Relaxed structures: amorphous As59Se33.2Te7.8

A learned potential made each cell by melting and quenching, and set its density. DFT then relaxed only the atoms.

A cell of the glass (As48Se27Te6), relaxed in r2SCAN-D3:
81
Lattice="13.3979 0 0 0 13.3979 0 0 0 13.3979" pbc="T T T"
Se 4.256 6.188 0.443
As 5.911 11.173 0.459
As 7.083 13.373 0.533
As 2.948 9.216 0.945
As 6.561 6.347 1.132
As 9.383 10.223 1.143
As 0.858 6.536 1.506
As 9.175 12.657 1.602
Te 2.912 3.038 1.697
Se 10.494 4.42 1.73
As 2.694 12.904 1.663
As 0.947 1.33 2.026
Se 1.616 10.805 2.252
As 3.104 7.117 2.39
As 9.877 6.533 2.722
As 5.992 0.221 2.818
Se 6.615 7.738 3.072
Te 13.094 8.186 3.217
Te 6.582 2.772 3.303
Se 7.874 12.45 3.709
As 7.92 5.893 4.118
As 3.154 2.563 4.304
Se 0.821 1.772 4.366
As 11.672 6.308 4.371
Se 9.62 9.515 4.651
Se 3.145 9.17 4.842
Se 10.079 3.377 4.937
As 4.411 11.224 4.931
Se 2.892 4.842 5.135
As 7.81 2.032 5.55
As 10.753 7.897 6.028
As 9.817 11.398 6.219
Se 2.815 12.445 6.248
As 8.466 7.026 6.26
As 6.084 10.045 6.336
Se 12.24 11.288 6.321
As 0.953 4.557 6.518
As 4.441 8.159 6.608
Te 0.926 7.158 6.826
Te 6.225 0.227 6.979
As 10.83 3.407 7.14
Se 6.862 3.699 7.054
As 1.71 10.755 7.546
Se 0.376 0.928 7.648
As 8.805 4.94 7.598
Se 3.75 2.937 7.691
Se 10.021 1.322 8.051
Se 9.633 10.418 8.405
As 12.046 10.386 8.518
As 3.436 9.324 8.614
As 5.482 10.726 8.632
As 4.467 0.932 8.798
As 1.764 3.699 8.797
As 1.527 12.688 9.212
As 12.118 1.223 9.342
Se 6.82 8.817 9.379
As 0.883 7.255 9.451
As 5.905 5.634 9.705
As 12.181 5.93 9.662
Se 8.366 5.581 9.846
Se 2.595 5.686 9.96
As 12.534 12.304 10.107
As 6.053 1.851 10.537
Se 11.115 7.802 10.773
As 5.547 7.713 11.112
Se 5.226 3.98 11.334
Te 2.611 10.999 11.579
As 5.067 11.905 11.612
Se 2.393 1.382 11.736
Se 9.116 13.177 11.693
As 12.8 4.897 11.847
Se 11.04 3.243 11.86
As 4.702 0.872 12.381
As 11.201 12.723 12.465
As 7.524 7.672 12.619
As 7.794 10.129 12.649
As 9.539 4.8 12.933
As 11.275 6.637 12.896
As 1.418 12.938 12.925
Se 1.153 8.143 13.099
Se 11.346 10.376 13.168

A cell of the glass (As46Se26Te6), relaxed in r2SCAN-D3:
78
Lattice="13.2352 0 0 0 13.2352 0 0 0 13.2352" pbc="T T T"
As 2.703 0.075 0.149
As 12.77 6.68 0.145
As 1.965 3.541 0.348
Se 9.201 6.235 0.359
As 9.906 12.75 0.389
As 10.132 1.926 0.924
Se 0.097 2.099 1.169
Se 4.637 1.062 1.321
As 1.396 8.766 1.384
As 0.785 5.275 1.705
Te 11.054 9.678 1.924
As 3.119 10.523 1.886
Se 1.501 12.313 1.956
Se 2.618 6.854 2.167
As 5.8 12.415 2.262
As 11.123 12.217 2.479
As 7.807 0.65 2.561
As 8.022 4.213 3.134
Se 8.461 7.714 3.299
Se 13.122 9.05 3.256
Se 10.324 4.231 3.689
As 4.886 2.769 3.918
As 4.951 8.631 4.028
As 7.231 9.662 3.995
Se 9.221 12.531 3.982
As 7.242 2.223 4.419
As 7.148 6.09 4.508
As 3.582 10.61 4.65
As 5.364 12.281 4.7
Se 1.854 0.97 4.97
As 2.504 4.574 5.42
As 11.987 0.7 5.519
As 4.182 1.039 5.566
Te 2.33 7.208 5.696
Se 4.858 4.319 5.806
As 10.362 4.565 6.08
As 9.861 7.922 6.285
As 11.309 11.685 6.339
Se 11.871 6.361 6.382
Se 7.362 9.542 6.388
As 5.194 8.107 6.46
As 10.016 1.778 6.59
As 8.379 5.943 6.666
As 0.654 1.164 7.092
Te 3.597 10.024 7.299
Se 13.196 3.479 7.45
As 2.23 4.281 7.856
Te 9.269 12.588 7.883
Se 12.989 11.358 7.963
As 6.759 2.47 8.068
Se 1.953 6.658 8.224
As 12.556 8.948 8.335
As 5.745 0.234 8.646
Se 10.148 8.802 8.558
As 10.637 1.371 8.879
Se 3.495 0.941 9.211
Se 6.499 8.496 9.507
As 8.689 2.699 9.597
Se 5.603 3.86 9.637
Se 11.338 5.646 10.476
As 7.586 6.703 10.688
As 4.517 8.854 10.79
Te 13.219 9.212 10.81
As 4.422 2.275 11.011
As 0.342 6.463 11.009
As 5.945 0.328 11.099
Se 3.881 6.556 11.222
As 8.257 1.032 11.343
Se 1.379 3.764 11.373
As 9.231 8.031 11.953
Se 11.83 12.759 12.196
As 11.972 1.965 12.436
As 5.912 6.28 12.508
As 11.093 4.974 12.781
Se 3.62 11.148 12.817
Se 8.123 2.688 13.046
As 5.404 8.625 13.139
Te 7.7 9.832 13.098

A cell of the glass (As46Se26Te6), relaxed in r2SCAN-D3:
78
Lattice="13.2352 0 0 0 13.2352 0 0 0 13.2352" pbc="T T T"
Se 12.184 7.06 0.058
Se 5.822 2.955 0.234
As 6.117 12.754 0.165
As 8.164 2.678 0.854
As 10.262 8.262 0.926
Se 5.798 7.416 1.005
As 3.936 5.969 1.528
Se 5.515 10.875 1.465
As 7.456 5.807 1.734
As 3.15 11.392 1.755
As 11.161 10.337 1.899
Se 9.119 11.629 1.991
Se 12.932 1.589 2.27
As 5.589 4.233 2.316
As 10.748 2.534 2.358
Se 7.425 1.357 2.775
Se 3.126 9.219 2.849
Te 3.132 2.03 2.907
As 10.56 8.408 3.363
Se 8.187 8.776 3.613
As 0.845 8.948 3.569
As 3.589 12.812 3.794
As 9.532 0.949 3.875
Se 10.824 4.257 4.012
As 7.743 6.454 4.13
As 0.894 2.106 4.293
As 1.416 6.673 4.571
Te 5.21 6.89 4.605
As 1.331 12.896 4.85
As 9.655 2.788 5.588
As 7.199 12.358 5.568
As 1.335 10.017 5.719
Se 12.745 6.13 5.946
Se 5.335 10.788 6.092
Se 9.164 11.002 6.134
Se 11.389 1.301 6.359
As 2.304 7.868 6.601
As 12.303 9.517 6.602
Se 3.208 4.638 7.035
As 5.241 2.371 7.15
Se 6.829 4.21 7.084
As 5.203 6.012 7.121
Te 2.343 0.264 7.213
Te 7.301 0.7 7.645
As 0.117 7.564 7.794
Se 9.383 7.306 7.976
As 4.434 11.919 7.958
Se 12.269 11.35 8.134
As 12.422 2.572 8.182
Se 10.764 4.319 8.233
As 9.949 12.055 8.153
As 7.717 8.99 8.377
Te 3.594 9.648 9.017
As 3.698 4.683 9.457
As 5.111 2.607 9.653
Se 8.857 10.586 9.756
As 3.046 1.313 10.144
As 1.659 3.404 10.134
As 10.432 7.478 10.137
Se 11.879 1.36 10.24
As 11.544 5.258 10.312
Se 6.628 8.099 10.372
As 9.56 1.935 10.608
Se 7.869 4.853 10.827
As 1.494 11.786 10.89
Se 5.282 12.274 11.103
Se 13.216 9.931 11.314
Te 2.221 7.093 11.436
As 3.617 10.571 11.504
As 8.384 7.04 11.584
As 9.883 4.082 11.824
As 3.698 5.14 12.443
As 1.794 3.549 12.628
As 3.028 1.344 12.664
Se 1.018 13.191 12.801
As 9.549 0.904 12.886
As 8.449 11.918 12.923
As 0.83 8.578 13.139

A cell of the glass (As46Se26Te6), relaxed in r2SCAN-D3:
78
Lattice="13.2352 0 0 0 13.2352 0 0 0 13.2352" pbc="T T T"
As 1.165 0.221 0.014
As 11.978 0.659 0.005
Se 10.391 5.516 0.102
Se 9.326 11.386 0.293
As 2.827 9.417 0.447
As 7.109 0.906 0.552
As 11.601 7.545 0.75
Se 7.711 7.621 1.015
As 0.579 10.201 1.267
As 11.97 2.57 1.49
Te 0.548 6.36 1.648
As 3.85 11.385 1.601
As 11.135 12.158 1.557
Te 4.123 6.71 1.77
As 9.534 2.336 1.94
As 6.956 9.772 1.879
As 6.577 5.799 2.041
As 4.354 3.218 2.06
As 1.576 12.307 2.196
Se 5.507 1.064 2.282
Se 1.996 2.673 2.401
As 10.208 0.416 3.389
As 8.852 10.288 3.394
Se 9.664 4.082 3.612
As 1.323 7.943 3.643
As 5.674 8.92 3.827
Se 8.114 12.565 3.766
Se 4.035 10.687 3.919
Se 3.12 6.371 4.124
As 7.501 3.696 4.57
As 6.633 6.039 4.561
Se 13.037 1.19 4.667
As 2.135 1.83 4.682
Se 8.642 7.341 4.724
Se 12.13 10.935 4.766
As 12.93 4.662 4.874
As 12.92 7.114 5.316
As 7.646 9.458 5.378
As 1.84 3.963 5.996
As 0.058 12.529 6.166
As 11.158 9.501 6.391
Se 7.882 3.272 6.912
Te 11.562 4.193 7.083
As 1.224 6.914 7.233
Se 4.644 8.345 7.155
Se 4.58 1.382 7.273
As 9.043 5.294 7.343
Se 11.347 13.229 7.472
As 10.125 11.226 7.774
Se 4.161 4.927 7.881
As 1.202 2.707 8.076
Se 1.15 9.161 8.112
As 6.469 7.315 8.251
Te 7.163 12.115 8.269
As 12.585 6.071 8.638
As 4.638 12.631 8.697
As 3.547 2.839 8.86
As 3.418 9.237 9.047
As 9.507 7.85 9.329
As 0.829 4.468 9.837
As 5.202 5.889 9.826
Te 9.254 5.265 9.953
Se 11.21 10.952 10.004
Se 7.364 8.649 10.075
As 6.565 2.331 10.316
Se 3.545 7.381 10.643
As 4.815 0.653 10.837
As 8.281 12.056 10.79
Te 8.964 1.354 10.859
Se 12.397 3.058 10.867
As 10.421 9.079 11.307
Se 2.689 10.755 11.627
Se 12.56 8.06 11.828
Se 6.139 12.324 12.09
As 0.429 11.307 12.264
As 6.589 3.106 12.648
Se 4.191 3.328 12.932
As 12.423 4.279 12.962

A cell of the glass (As46Se26Te6), relaxed in r2SCAN-D3:
78
Lattice="13.2352 0 0 0 13.2352 0 0 0 13.2352" pbc="T T T"
As 8.155 8.637 0.002
Se 1.705 7.115 0.134
As 4.098 4.114 0.228
Te 3.584 1.577 0.558
Se 9.093 11.798 1.068
As 2.187 5.161 1.442
As 7.126 10.461 1.442
Se 12.258 12.304 1.805
As 5.885 3.605 1.882
Se 7.207 5.603 2.032
As 5.433 7.207 2.002
As 11.013 8.598 2.036
Te 0.742 2.143 2.39
As 1.169 11.442 2.489
Te 11.111 5.069 2.825
As 13.161 7.949 3.116
As 3.576 6.101 3.228
As 11.149 10.81 3.307
Se 7.67 9.824 3.7
As 4.452 3.912 3.887
Te 1.994 0.274 3.988
Se 7.899 1.63 3.983
As 3.704 9.436 3.953
As 12.645 3.495 4.216
As 5.92 8.273 4.213
As 0.123 10.127 4.304
As 10.038 0.53 4.431
As 11.579 6.878 4.692
As 6.282 4.899 5.248
Se 2.704 7.942 5.569
Se 3.783 11.223 5.568
Se 11.376 2.118 5.657
As 7.825 3.09 5.84
Te 0.091 5.541 6.138
Se 9.506 12.879 6.604
Se 4.288 1.365 6.818
As 11.225 11.155 6.807
As 3.291 3.506 7.042
As 2.295 9.867 7.013
Se 5.961 8.236 7.197
Se 13.218 12.46 7.276
As 5.437 4.559 7.623
As 6.378 2.202 7.713
Se 0.011 7.764 7.665
Te 6.735 11.757 8.046
As 7.71 9.344 8.068
As 10.382 6.498 8.294
As 3.861 9.155 8.825
Se 10.792 10.795 9.15
As 11.883 4.72 9.301
Se 2.599 5.891 9.304
Se 8.28 6.107 9.423
As 4.591 11.384 9.474
As 2.672 3.301 9.626
As 12.858 12.025 9.613
As 0.301 6.566 9.748
Se 2.185 0.725 9.799
Se 8.911 2.88 9.889
As 11.935 1.059 10.058
Se 4.949 3.154 10.489
As 9.975 7.352 10.577
As 1.997 9.14 10.576
As 8.386 0.7 10.732
Se 6.808 8.857 11.24
Se 1.097 3.616 11.479
As 4.944 0.994 11.558
As 0.643 1.249 11.581
As 11.217 5.437 11.588
As 5.71 10.953 11.645
As 10.51 0.363 11.956
As 9.235 4.022 11.992
As 3.57 7.867 12.032
Se 2.028 11.019 12.112
As 9.786 10.343 12.45
Se 7.082 1.368 12.645
Se 11.811 9.262 13.129
Se 10.601 2.386 13.222
As 3.937 10.075 13.206

A cell of the glass (As48Se27Te7), relaxed in r2SCAN-D3:
82
Lattice="13.4683 0 0 0 13.4683 0 0 0 13.4683" pbc="T T T"
Se 2.575 0.825 0.024
As 11.27 2.122 0.377
Se 5.776 8.818 0.726
Se 7.857 4.78 0.781
Se 12.223 13.445 0.916
Te 10.69 7.539 1.141
As 6.749 10.976 1.111
As 3.626 12.496 1.315
Te 9.312 10.679 1.584
As 8.126 0.717 1.7
Se 12.948 3.271 1.695
Se 2.349 7.326 1.895
As 5.983 2.001 2.023
Se 9.746 2.411 2.23
As 0.345 1.068 2.379
As 8.172 6.599 2.429
Se 1.707 11.489 2.489
As 3.191 3.641 3.108
As 4.875 0.105 3.165
Se 5.545 6.238 3.18
As 4.131 8.259 3.341
As 0.999 6.837 3.813
Se 9.504 5.45 4.025
As 2.964 1.371 4.131
Te 11.843 11.025 4.126
As 6.784 3.039 4.151
As 1.092 4.334 4.211
Se 12.803 1.18 4.606
As 4.828 4.46 4.738
Se 8.519 8.964 4.744
As 2.153 11.839 4.843
As 9.459 11.876 5.1
As 10.396 7.484 5.261
As 2.818 7.593 5.311
Se 9.297 0.786 5.409
Te 5.61 10.281 5.398
As 13.316 12.551 5.641
As 6.265 1.21 5.813
As 1.738 9.661 6.12
Se 3.875 1.751 6.323
As 1.639 4.353 6.658
As 7.514 8.755 6.916
Te 0.075 6.455 7.147
As 10.405 11.509 7.387
Se 0.054 2.676 7.471
Se 9.722 7.267 7.481
Te 3.861 10.138 7.553
As 10.179 0.48 7.75
Se 6.98 2.423 7.768
Se 4.655 5.689 8.118
Se 6.795 12.265 8.214
As 8.415 10.526 8.527
As 8.043 0.675 9.066
As 0.476 11.353 9.142
As 6.608 6.526 9.275
As 0.654 5.728 9.53
Se 10.953 4.072 9.649
Se 3.613 13.196 9.621
As 13.26 3.333 9.797
As 4.111 4.171 9.915
As 1.23 0.102 10.041
Se 2.019 9.861 10.247
As 11.808 11.149 10.422
Te 11.558 0.268 10.541
Se 5.561 8.29 10.54
As 12.748 7.335 10.688
As 6.405 4.562 10.899
As 2.792 6.009 10.941
As 10.621 6.029 10.952
As 3.517 11.524 11.282
Se 8.96 12.462 11.837
As 6.703 11.548 12.14
As 1.47 12.531 12.29
Se 5.897 0.336 12.449
As 7.018 7.82 12.389
Se 1.525 4.712 12.5
As 8.19 1.122 12.706
Se 12.367 10.306 12.687
As 10.134 9.464 12.852
As 5.917 5.694 13.036
As 0.101 6.622 12.992
As 11.404 5.405 13.242
